Relaxed structures: C2/c Y2SiO5(10-1) on P21/c HfO2(11-1)

1 cell of Y2SiO5(10-1) on 2 of HfO2(11-1), with [010] along [101]; the film is strained by +4.5% and −0.3% in the plane and −1.3% along its normal. The learned potential PET-MAD placed the film on the substrate, for up to three pairs of terminations. DFT then relaxed up to 6 Å on each side of the interface, with the rest of the substrate held and the rest of the film rigid, and the same atoms of each slab alone.

The interface (48 Hf, 176 O, 16 Si and 32 Y atoms), relaxed in r2SCAN+rVV10:
272
Lattice="6.7011 0 0 -0.268 13.0119 0 0 0 51.84" pbc="T T F"
O 4.355 2.137 6.7
O 0.871 8.643 6.7
O 1.393 1.304 7.146
O 4.61 7.81 7.146
O 6.086 4.485 7.245
O 2.601 10.991 7.245
O 5.948 0.157 7.65
Hf 6.097 2.254 7.596
O 2.463 6.662 7.65
Hf 2.613 8.76 7.596
O 3.078 4.288 7.808
O 6.294 10.794 7.808
Hf 4.458 5.872 7.869
Hf 0.974 12.378 7.869
Hf 2.988 2.244 8.131
Hf 6.205 8.75 8.131
Hf 1.156 5.16 8.156
Hf 4.373 11.666 8.156
O 3.2 0.106 8.654
O 6.416 6.612 8.654
O 1.008 3.191 8.858
O 4.224 9.697 8.858
O 4.912 2.402 9.19
O 1.428 8.909 9.19
O 4.22 6.134 9.831
O 0.735 12.64 9.831
O 1.455 5.437 10.213
O 4.672 11.943 10.213
O 2.738 2.02 10.431
O 5.955 8.526 10.431
Hf 6.169 6.36 10.755
Hf 2.684 12.866 10.755
O 5.993 4.32 10.91
O 2.509 10.826 10.91
Hf 1.229 3.392 10.994
Hf 4.445 9.898 10.994
Hf 4.686 2.76 11.184
Hf 1.202 9.266 11.184
O 6.627 1.845 11.297
O 3.143 8.351 11.297
Hf 2.943 6.339 11.461
Hf 6.16 12.845 11.461
O 3.189 4.167 11.759
O 6.406 10.673 11.759
O 4.451 0.744 11.968
O 0.967 7.249 11.968
O 4.879 6.458 12.338
O 1.394 12.964 12.338
O 1.018 3.814 13.008
O 4.235 10.32 13.008
O 4.93 3.023 13.378
O 1.446 9.529 13.378
O 2.709 6.116 13.587
O 5.926 12.622 13.587
Hf 2.956 3.932 13.897
Hf 6.173 10.438 13.897
O 2.761 1.908 14.037
O 5.977 8.414 14.037
Hf 4.698 1.02 14.156
Hf 1.214 7.525 14.156
Hf 1.467 0.35 14.328
Hf 4.683 6.856 14.328
O -0.08 5.967 14.447
O 3.136 12.473 14.447
Hf 6.426 3.943 14.588
Hf 2.941 10.449 14.588
O -0.029 1.759 14.898
O 3.188 8.265 14.898
O 4.452 4.853 15.106
O 0.967 11.358 15.106
O 1.662 4.062 15.477
O 4.879 10.568 15.477
O 4.503 1.417 16.146
O 1.018 7.923 16.146
O 1.714 0.626 16.517
O 4.93 7.132 16.517
O 6.194 3.72 16.725
O 2.709 10.225 16.725
Hf 6.441 1.535 17.035
Hf 2.956 8.041 17.035
O 2.761 6.017 17.175
O 5.977 12.523 17.175
Hf 4.698 5.129 17.295
Hf 1.214 11.635 17.295
Hf 1.467 4.459 17.466
Hf 4.683 10.965 17.466
O 3.404 3.57 17.586
O -0.08 10.076 17.586
Hf 3.209 1.546 17.726
Hf 6.426 8.052 17.726
O -0.029 5.868 18.036
O 3.188 12.374 18.036
O 1.235 2.456 18.244
O 4.452 8.962 18.244
O 5.147 1.665 18.615
O 1.662 8.171 18.615
O 4.503 5.526 19.284
O 1.018 12.032 19.284
O 1.716 4.74 19.661
O 4.922 11.24 19.664
O 2.975 1.321 19.868
O 6.189 7.827 19.871
Hf 6.442 5.642 20.163
Hf 2.958 12.153 20.163
O 6.257 3.624 20.306
O 2.746 10.123 20.289
Hf 1.49 2.728 20.468
Hf 4.674 9.234 20.467
Hf 4.957 2.09 20.614
Hf 1.455 8.583 20.61
O 0.197 1.171 20.745
O 3.387 7.673 20.738
Hf 3.218 5.64 20.862
Hf 6.431 12.155 20.855
O 3.462 3.475 21.172
O -0.067 9.965 21.189
O 4.724 0.071 21.37
O 1.228 6.552 21.402
O 5.15 5.786 21.743
O 1.675 12.239 21.747
O 1.299 3.11 22.465
O 4.425 9.645 22.466
O 5.246 2.375 22.816
O 1.67 8.835 22.792
O 2.997 5.399 23.008
O 6.174 11.92 22.967
Hf 6.408 9.773 23.339
O 3.038 1.204 23.353
Hf 3.251 3.234 23.374
Hf 4.986 0.375 23.465
Hf 1.439 6.826 23.492
O 6.212 7.722 23.492
Hf 4.949 6.114 23.73
Hf 1.514 12.629 23.724
O 0.158 5.251 23.802
O 3.456 11.816 23.924
Hf 3.167 9.787 24.099
Hf 0.176 3.238 24.16
O 0.244 0.983 24.28
O 3.312 7.554 24.261
O 1.237 10.677 24.45
O 4.769 4.126 24.685
O 2.034 3.427 24.932
O 5.123 9.947 24.952
O 4.68 0.963 25.5
O 1.104 6.931 25.671
O 5.151 6.628 25.856
O 2.153 0.097 25.962
Y 0.01 0.576 26.43
O -0.013 2.77 26.425
Y 3.115 7.194 26.41
O 2.935 9.378 26.456
Si 3.515 0.668 26.624
Si 6.52 6.958 26.684
Y 4.797 3.759 26.927
Y 4.978 10.192 27.066
O 3.304 2.112 27.4
O 6.423 8.45 27.389
O 4.077 12.561 27.546
O 6.525 5.674 27.691
O 3.166 5.109 27.888
O -0.002 11.451 27.99
Y 1.335 3.213 28.173
O 0.91 0.965 28.434
O 2.201 7.448 28.448
Y 1.696 9.612 28.371
O 5.886 3.417 28.979
O 3.88 9.949 28.991
Si 2.623 6.045 29.138
Si 0.471 12.537 29.157
Y 5.865 5.558 29.825
O 1.767 11.78 29.788
Y 4.009 12.123 29.812
O 1.453 5.184 29.854
O 3.783 6.371 30.214
O 6.082 12.77 30.327
O 3.923 1.226 30.51
O 6.125 7.753 30.478
Y 5.975 2.138 30.817
O 1.494 2.422 30.757
Y 4.058 8.665 30.833
O 1.802 8.966 30.76
Si 2.788 1.77 31.555
O 6.064 4.326 31.599
Si 0.526 8.276 31.56
O 3.851 10.849 31.596
Y 1.654 4.736 32.093
Y 1.557 11.242 32.101
O 3.332 3.114 32.322
O -0.075 9.609 32.31
O 2.433 0.523 32.53
O 0.928 7.033 32.523
O 5.77 1.818 33.085
O 4.26 8.329 33.077
O 3.365 5.736 33.286
O -0.2 12.254 33.298
Y 5.043 4.114 33.515
Y 4.867 10.627 33.505
O 0.63 4.522 34.008
O 2.573 11.015 34.01
Si 6.166 0.575 34.05
Si 3.908 7.082 34.052
Y 2.605 0.218 34.774
O 5.223 6.47 34.841
Y 0.764 6.736 34.761
O 4.59 12.956 34.831
O 0.529 1.076 35.181
O 2.821 7.58 35.166
O 2.92 2.431 35.433
O 0.365 8.943 35.441
Y 0.848 3.293 35.836
O 5.293 3.564 35.775
Y 2.421 9.789 35.846
O 4.665 10.055 35.767
Si 3.987 2.936 36.56
O 0.611 5.509 36.596
Si 5.981 9.442 36.556
O 2.556 11.998 36.599
Y 5.017 5.902 37.101
Y 4.846 12.408 37.093
O 3.385 4.27 37.31
O -0.177 10.786 37.322
O 4.388 1.693 37.523
O 5.626 8.195 37.53
O 1.02 2.989 38.077
O 2.261 9.49 38.085
O 0.124 0.396 38.286
O 3.261 6.914 38.298
Y 1.627 5.287 38.505
Y 1.535 11.786 38.515
O 6.034 5.676 39.01
O 3.822 12.194 39.008
Si 0.667 1.742 39.052
Si 2.657 8.247 39.05
O 1.983 1.13 39.841
Y 4.224 1.396 39.761
O 1.349 7.616 39.831
Y 5.797 7.891 39.774
O 6.281 2.255 40.146
O 3.725 8.764 40.159
O 3.872 3.601 40.484
O 6.08 10.098 40.46
O 1.491 4.762 40.782
O 1.73 11.282 40.777
Y 5.932 4.421 40.896
Y 4.002 10.944 40.883
O 4.061 0.144 41.587
Si 2.77 4.088 41.58
O 6.032 6.632 41.586
Si 0.461 10.592 41.569
Y 1.684 0.506 42.104
Y 1.692 7.011 42.107
O 0.935 9.315 42.441
O -0.139 11.839 42.443
O 2.354 2.795 42.46
O 3.308 5.349 42.473
O 6.603 1.511 43.105
O 3.447 8.02 43.104
O 5.832 4.176 43.161
O 4.102 10.698 43.151
Y 4.911 0.001 43.5
Y 5.166 6.514 43.494
O 2.748 0.441 44.004
Si 6.195 2.825 44.048
O 0.609 6.985 44.002
Si 3.823 9.336 44.049
Y 2.649 2.443 44.58
Y 0.676 8.992 44.567
O 4.814 2.215 44.714
O 5.221 8.762 44.701
O 0.679 3.111 45.099
O 2.65 9.604 45.118

The strained slab of C2/c Y2SiO5(10-1) alone (80 O, 16 Si and 32 Y atoms), relaxed in r2SCAN+rVV10:
128
Lattice="6.7011 0 0 -0.268 13.0119 0 0 0 33.6" pbc="T T F"
O 2.767 0.403 7.001
O 0.526 6.929 6.983
O 5.336 1.277 7.381
O 4.654 7.75 7.399
Y 0.802 1.066 7.531
Y 2.493 7.551 7.539
Si 3.954 0.685 8.056
O 0.695 3.07 8.104
Si 6.054 7.189 8.057
O 2.571 9.555 8.108
Y 5.246 3.51 8.606
Y 4.709 10.014 8.616
O 4.036 12.348 8.947
O 3.546 2.008 8.985
O 5.785 5.829 8.954
O 6.434 8.512 8.991
O -0.134 11.187 9.618
O 1.089 0.728 9.652
O 3.317 4.693 9.652
O 2.249 7.224 9.668
Y 1.764 3.012 10.003
Y 1.487 9.521 10.002
O 6.09 3.363 10.516
Si 2.714 5.936 10.535
O 3.846 9.887 10.52
Si 0.407 12.438 10.524
Y 5.869 5.578 11.229
Y 3.953 12.098 11.215
O 1.442 5.237 11.313
O 1.689 11.755 11.308
O 6.013 12.915 11.63
O 3.791 6.418 11.653
O 6.144 7.751 11.946
O 3.872 1.252 11.954
Y 5.932 2.118 12.339
O 1.475 2.385 12.257
Y 4.067 8.634 12.334
O 1.812 8.91 12.263
Si 2.78 1.764 13.048
O 6.056 4.32 13.091
Si 0.518 8.27 13.052
O 3.843 10.843 13.089
Y 1.645 4.73 13.586
Y 1.548 11.236 13.594
O 3.323 3.108 13.815
O -0.084 9.604 13.803
O 2.425 0.517 14.023
O 0.919 7.027 14.015
O 5.761 1.812 14.578
O 4.252 8.323 14.57
O 3.357 5.73 14.779
O -0.209 12.248 14.79
Y 5.035 4.109 15.007
Y 4.859 10.621 14.998
Si 6.157 0.569 15.543
O 0.622 4.517 15.5
Si 3.899 7.076 15.544
O 2.565 11.009 15.502
Y 2.596 0.213 16.267
O 5.215 6.464 16.334
Y 0.755 6.73 16.254
O 4.581 12.95 16.323
O 0.521 1.07 16.674
O 2.813 7.575 16.659
O 2.911 2.425 16.925
O 0.356 8.937 16.933
Y 0.839 3.288 17.329
O 5.285 3.558 17.267
Y 2.412 9.783 17.338
O 4.656 10.049 17.259
Si 5.972 9.436 18.048
Si 3.979 2.93 18.052
O 0.602 5.503 18.089
O 2.547 11.992 18.091
Y 5.009 5.896 18.593
Y 4.838 12.402 18.586
O 3.377 4.264 18.803
O -0.185 10.78 18.814
O 4.38 1.687 19.015
O 5.617 8.189 19.023
O 1.011 2.983 19.57
O 2.253 9.484 19.578
O 0.116 0.391 19.779
O 3.252 6.909 19.79
Y 1.618 5.281 19.998
Y 1.526 11.781 20.007
Si 0.659 1.736 20.544
O 6.025 5.67 20.502
Si 2.649 8.241 20.543
O 3.814 12.189 20.5
O 1.974 1.124 21.334
Y 4.216 1.39 21.254
O 1.341 7.61 21.323
Y 5.789 7.885 21.267
O 6.273 2.249 21.638
O 3.716 8.759 21.651
O 3.863 3.595 21.976
O 6.071 10.092 21.952
O 1.483 4.756 22.275
O 1.722 11.276 22.269
Y 5.923 4.416 22.388
Y 3.994 10.938 22.375
O 4.053 0.138 23.079
Si 2.762 4.082 23.073
O 6.023 6.626 23.079
Si 0.453 10.586 23.061
Y 1.675 0.5 23.596
Y 1.683 7.005 23.6
O 0.927 9.309 23.933
O -0.147 11.834 23.936
O 2.346 2.789 23.953
O 3.3 5.343 23.965
O 6.594 1.505 24.598
O 3.439 8.014 24.596
O 4.093 10.692 24.644
O 5.824 4.17 24.654
Y 5.157 6.508 24.986
Y 4.634 13.007 24.992
O 2.74 0.436 25.496
Si 6.186 2.819 25.54
O 0.601 6.979 25.494
Si 3.814 9.33 25.541
Y 2.64 2.438 26.072
Y 0.667 8.986 26.06
O 4.806 2.209 26.206
O 5.212 8.757 26.194
O 0.671 3.105 26.592
O 2.642 9.598 26.61

The interface (48 Hf, 176 O, 16 Si and 32 Y atoms), relaxed in r2SCAN+rVV10:
272
Lattice="6.7011 0 0 -0.268 13.0119 0 0 0 51.2" pbc="T T F"
O 4.355 2.137 6.538
O 0.871 8.643 6.538
O 1.393 1.304 6.984
O 4.61 7.81 6.984
O 6.086 4.485 7.083
O 2.601 10.991 7.083
Hf 6.097 2.254 7.433
Hf 2.613 8.76 7.433
O 5.948 0.157 7.487
O 2.463 6.662 7.487
O 3.078 4.288 7.646
O 6.294 10.794 7.646
Hf 4.458 5.872 7.707
Hf 0.974 12.378 7.707
Hf 2.988 2.244 7.969
Hf 1.156 5.16 7.993
Hf 6.205 8.75 7.969
Hf 4.373 11.666 7.993
O 3.2 0.106 8.491
O 6.416 6.612 8.491
O 1.008 3.191 8.696
O 4.224 9.697 8.696
O 4.912 2.402 9.028
O 1.428 8.909 9.028
O 4.22 6.134 9.668
O 0.735 12.64 9.668
O 1.455 5.437 10.051
O 4.672 11.943 10.051
O 2.738 2.02 10.268
O 5.955 8.526 10.268
Hf 6.169 6.36 10.592
Hf 2.684 12.866 10.592
O 5.993 4.32 10.747
O 2.509 10.826 10.747
Hf 1.229 3.392 10.832
Hf 4.445 9.898 10.832
Hf 4.686 2.76 11.021
Hf 1.202 9.266 11.021
O 6.627 1.845 11.135
O 3.143 8.351 11.135
Hf 2.943 6.339 11.298
Hf 6.16 12.845 11.298
O 3.189 4.167 11.597
O 6.406 10.673 11.597
O 4.451 0.744 11.805
O 0.967 7.249 11.805
O 4.879 6.458 12.176
O 1.394 12.964 12.176
O 1.018 3.814 12.845
O 4.235 10.32 12.845
O 4.93 3.023 13.216
O 1.446 9.529 13.216
O 2.709 6.116 13.424
O 5.926 12.622 13.424
Hf 2.956 3.932 13.734
Hf 6.173 10.438 13.734
O 2.761 1.908 13.874
O 5.977 8.414 13.874
Hf 4.698 1.02 13.994
Hf 1.214 7.525 13.994
Hf 1.467 0.35 14.166
Hf 4.683 6.856 14.166
O -0.08 5.967 14.285
O 3.136 12.473 14.285
Hf 6.426 3.943 14.425
Hf 2.941 10.449 14.425
O -0.029 1.759 14.735
O 3.188 8.265 14.735
O 4.452 4.853 14.944
O 0.967 11.358 14.944
O 1.662 4.062 15.314
O 4.879 10.568 15.314
O 4.503 1.417 15.983
O 1.018 7.923 15.983
O 1.714 0.626 16.354
O 4.93 7.132 16.354
O 6.194 3.72 16.563
O 2.709 10.225 16.563
Hf 6.441 1.535 16.872
Hf 2.956 8.041 16.872
O 2.761 6.017 17.013
O 5.977 12.523 17.013
Hf 4.698 5.129 17.132
Hf 1.214 11.635 17.132
Hf 1.467 4.459 17.304
Hf 4.683 10.965 17.304
O 3.404 3.57 17.423
O -0.08 10.076 17.423
Hf 3.209 1.546 17.564
Hf 6.426 8.052 17.564
O -0.029 5.868 17.873
O 3.188 12.374 17.873
O 1.235 2.456 18.082
O 4.452 8.962 18.082
O 5.147 1.665 18.453
O 1.662 8.171 18.453
O 4.503 5.526 19.122
O 1.018 12.032 19.122
O 1.723 4.75 19.513
O 4.939 11.238 19.492
O 2.972 1.337 19.703
O 6.203 7.812 19.706
Hf 6.447 5.644 20.033
Hf 2.943 12.146 20.031
O 6.237 3.627 20.13
O 2.764 10.115 20.146
Hf 4.715 9.242 20.241
Hf 1.469 2.74 20.299
Hf 4.949 2.074 20.422
Hf 1.474 8.557 20.436
O 0.19 1.178 20.576
O 3.414 7.671 20.551
Hf 3.242 5.658 20.747
Hf -0.233 12.146 20.711
O 3.439 3.471 21.034
O -0.008 9.968 20.996
O 4.735 0.065 21.186
O 1.244 6.53 21.283
O 1.686 12.251 21.614
O 5.176 5.812 21.654
O 4.546 9.667 22.213
O 1.225 3.165 22.305
O 5.223 2.369 22.607
O 1.659 8.73 22.572
O 6.189 11.963 22.84
O 2.966 5.372 22.953
Hf 3.185 3.162 23.139
O 3.014 1.168 23.159
Hf 6.431 9.758 23.185
Hf 5.042 0.386 23.27
Hf 1.568 6.835 23.438
Hf 5.016 6.139 23.715
Hf 3.176 9.709 23.694
Hf 1.453 12.659 23.714
O 0.25 5.257 23.807
O 6.35 7.757 23.811
O 3.528 11.795 23.827
Hf -0.023 3.232 23.944
O 3.547 7.635 23.919
O 1.295 10.648 24.027
O 0.297 1.123 24.176
O 4.611 4.084 24.357
O 5.232 9.973 24.834
O 1.945 3.293 24.877
O 4.592 0.822 25.188
O 1.721 6.971 25.632
O 2.865 9.666 25.732
O 5.103 6.102 25.869
O 1.737 12.613 25.9
Y 3.061 4.945 25.99
Y 4.088 11.675 26.054
O 6.103 2.841 26.246
Si 4.98 1.664 26.507
Y 5.63 8.243 26.495
Si 2.237 8.343 26.453
Y 1.423 1.607 26.669
O 3.592 2.174 27.171
O 0.955 8.95 27.219
O 3.521 7.848 27.281
O 5.592 0.49 27.428
O 1.506 4.091 27.565
O 5.528 10.55 27.56
Y 6.065 4.918 27.789
Y 1.023 11.293 27.825
O 3.869 4.907 28.085
O 3.23 11.464 28.161
O 5.957 6.906 28.548
O 1.516 0.422 28.59
Si 2.517 4.329 28.847
Si 4.59 10.848 28.886
Y 3.785 0.769 29.207
Y 3.652 7.226 29.328
O 2.034 5.661 29.64
O 2.81 3.015 29.695
O 4.345 9.478 29.678
O 5.105 12.093 29.773
O 6.319 4.376 30.1
O 0.954 10.87 30.122
O 5.483 1.808 30.391
O 1.918 8.296 30.442
Y 0.469 0.185 30.623
Y 0.294 6.697 30.614
O 2.757 0.593 31.117
O 4.7 7.086 31.118
Si 6.035 3.152 31.16
Si 1.324 9.657 31.159
O 0.65 2.54 31.95
Y 2.891 2.806 31.87
O 0.016 9.027 31.939
Y 4.464 9.301 31.883
O 4.949 3.651 32.275
O 2.388 10.159 32.29
O 2.492 5.013 32.55
O 4.779 11.513 32.541
O 0.091 6.125 32.876
Y 2.707 12.376 32.945
O 0.452 12.646 32.883
Y 4.548 5.859 32.954
O 2.738 1.579 33.705
Si 1.407 5.513 33.664
O 4.683 8.069 33.707
Si 5.846 12.018 33.668
Y 0.444 1.973 34.21
Y 0.272 8.478 34.202
O 5.512 0.34 34.419
O 1.951 6.856 34.431
O 1.052 4.266 34.639
O 6.248 10.775 34.631
O 4.389 5.561 35.194
O 2.879 12.072 35.186
O 5.388 2.985 35.407
O 1.984 9.479 35.395
Y 3.754 1.357 35.614
Y 3.662 7.857 35.623
O 1.46 1.746 36.118
O 5.95 8.265 36.117
Si 4.785 4.317 36.159
Si 2.526 10.824 36.16
O 3.477 3.687 36.94
Y 1.224 3.961 36.883
O 3.842 10.212 36.95
Y 6.084 10.478 36.87
O 5.849 4.819 37.29
O 1.44 11.323 37.275
O 1.539 6.173 37.541
O 5.685 12.685 37.55
O 3.551 0.786 37.876
Y 6.167 7.036 37.945
O 3.912 7.307 37.883
Y 1.308 0.519 37.954
Si 4.867 0.173 38.664
O 1.443 2.729 38.707
Si 2.606 6.679 38.668
O 5.931 9.251 38.705
Y 3.733 3.139 39.202
Y 3.636 9.645 39.21
O 5.411 1.517 39.431
O 2.004 8.012 39.419
O 2.979 5.44 39.659
O 4.272 11.943 39.667
O 1.185 0.215 40.163
O 6.319 6.721 40.154
O 5.428 4.122 40.35
O 1.912 10.638 40.372
Y 0.415 2.517 40.6
Y 0.259 9.022 40.592
Si 5.967 5.469 41.112
Si 1.301 11.975 41.109
O 2.792 2.883 41.154
O 4.57 9.361 41.155
O -0.022 11.285 41.822
O 0.588 4.799 41.856
Y 2.847 5.122 41.956
Y 4.408 11.604 41.968
O 4.906 5.943 42.261
O 2.326 12.444 42.292
O 0.671 1.818 42.701
O 0.056 8.322 42.697
O 4.949 0.687 42.921
Y 2.908 1.751 42.957
O 2.496 7.204 42.951
Y 4.522 8.236 42.963
O 2.471 3.801 43.741
O 4.875 10.285 43.74
Si 6.279 1.17 43.791
Si 1.151 7.691 43.802
Y 0.411 4.248 44.047
Y 0.229 10.764 44.014
O 0.476 6.393 44.495
O 0.018 12.9 44.481
O 5.904 2.501 44.648
O 1.469 9.039 44.652

The strained slab of C2/c Y2SiO5(10-1) alone (80 O, 16 Si and 32 Y atoms), relaxed in r2SCAN+rVV10:
128
Lattice="6.7011 0 0 -0.268 13.0119 0 0 0 33.6" pbc="T T F"
O 5.04 0.824 7.082
O 2.489 7.296 7.092
O 3.993 3.448 7.238
O 3.467 9.949 7.217
Y 3.544 12.091 7.641
Y 3.765 5.578 7.679
Si 4.668 2.156 7.939
Si 2.826 8.646 7.933
O 5.816 6.053 7.984
O 1.494 12.542 7.985
Y 1.326 1.573 8.765
O 5.99 2.628 8.824
Y 6.179 8.095 8.752
O 1.497 9.129 8.809
O 3.558 1.523 9.015
O 3.946 8.028 9.012
O 1.648 3.89 9.418
O 5.781 10.385 9.45
Y 6.271 4.74 9.748
Y 1.131 11.226 9.765
O 3.393 11.543 9.844
O 4.002 5.055 9.88
O 1.463 0.447 10.566
Si 2.677 4.367 10.594
O 6.104 6.982 10.563
Si 4.714 10.869 10.589
Y 3.832 0.814 11.112
Y 3.723 7.325 11.119
O 2.065 5.707 11.327
O 5.262 12.217 11.347
O 3.062 3.118 11.547
O 4.355 9.624 11.556
O 6.406 4.395 12.042
O 1.005 10.9 12.055
O 5.544 1.806 12.28
O 1.969 8.322 12.294
Y 0.517 0.188 12.511
Y 0.342 6.7 12.501
O 2.805 0.596 13.004
Si 6.083 3.155 13.048
O 4.748 7.089 13.006
Si 1.372 9.66 13.046
O 0.698 2.543 13.837
Y 2.939 2.809 13.758
O 0.064 9.03 13.827
Y 4.512 9.304 13.77
O 4.997 3.654 14.162
O 2.436 10.162 14.178
O 2.54 5.016 14.437
O 4.827 11.516 14.429
Y 4.596 5.862 14.842
O 0.139 6.128 14.763
Y 2.755 12.379 14.832
O 0.499 12.649 14.771
O 2.786 1.582 15.592
Si 1.455 5.516 15.552
O 4.731 8.072 15.595
Si 5.894 12.021 15.556
Y 0.491 1.976 16.097
Y 0.32 8.481 16.089
O 5.56 0.343 16.306
O 1.998 6.859 16.318
O 1.1 4.269 16.526
O 6.296 10.778 16.519
O 4.436 5.564 17.081
O 2.927 12.075 17.073
O 5.436 2.988 17.294
O 2.032 9.482 17.283
Y 3.802 1.36 17.501
Y 3.71 7.86 17.511
O 1.508 1.749 18.006
Si 4.833 4.32 18.046
O 5.998 8.268 18.004
Si 2.574 10.827 18.048
O 3.525 3.69 18.827
Y 1.271 3.964 18.77
O 3.89 10.215 18.837
Y 6.132 10.481 18.758
O 5.897 4.822 19.177
O 1.488 11.326 19.162
O 1.586 6.176 19.429
O 5.733 12.688 19.437
Y 1.355 0.522 19.842
O 3.599 0.789 19.763
Y 6.215 7.039 19.832
O 3.96 7.31 19.771
Si 4.915 0.176 20.552
O 1.491 2.732 20.595
Si 2.654 6.681 20.556
O 5.978 9.254 20.592
Y 3.781 3.142 21.089
Y 3.684 9.648 21.097
O 5.459 1.52 21.318
O 2.052 8.015 21.306
O 3.027 5.443 21.547
O 4.32 11.946 21.554
O 6.367 6.724 22.042
O 1.233 0.218 22.05
O 5.476 4.125 22.238
O 1.959 10.641 22.259
Y 0.463 2.52 22.487
Y 0.307 9.025 22.479
O 2.84 2.886 23.042
Si 6.015 5.472 23
O 4.618 9.364 23.043
Si 1.349 11.978 22.997
O 0.636 4.802 23.743
O 0.026 11.288 23.71
Y 2.895 5.125 23.843
Y 4.456 11.607 23.856
O 4.954 5.946 24.148
O 2.374 12.447 24.18
O 0.719 1.821 24.588
O 0.104 8.325 24.584
O 4.997 0.69 24.809
Y 2.956 1.754 24.845
O 2.544 7.207 24.839
Y 4.569 8.239 24.85
O 2.519 3.804 25.628
O 4.923 10.288 25.628
Si 6.327 1.173 25.679
Si 1.199 7.695 25.69
Y 0.459 4.251 25.935
Y 0.277 10.767 25.902
O 0.524 6.396 26.383
O 0.065 12.903 26.369
O 5.952 2.504 26.536
O 1.516 9.042 26.54
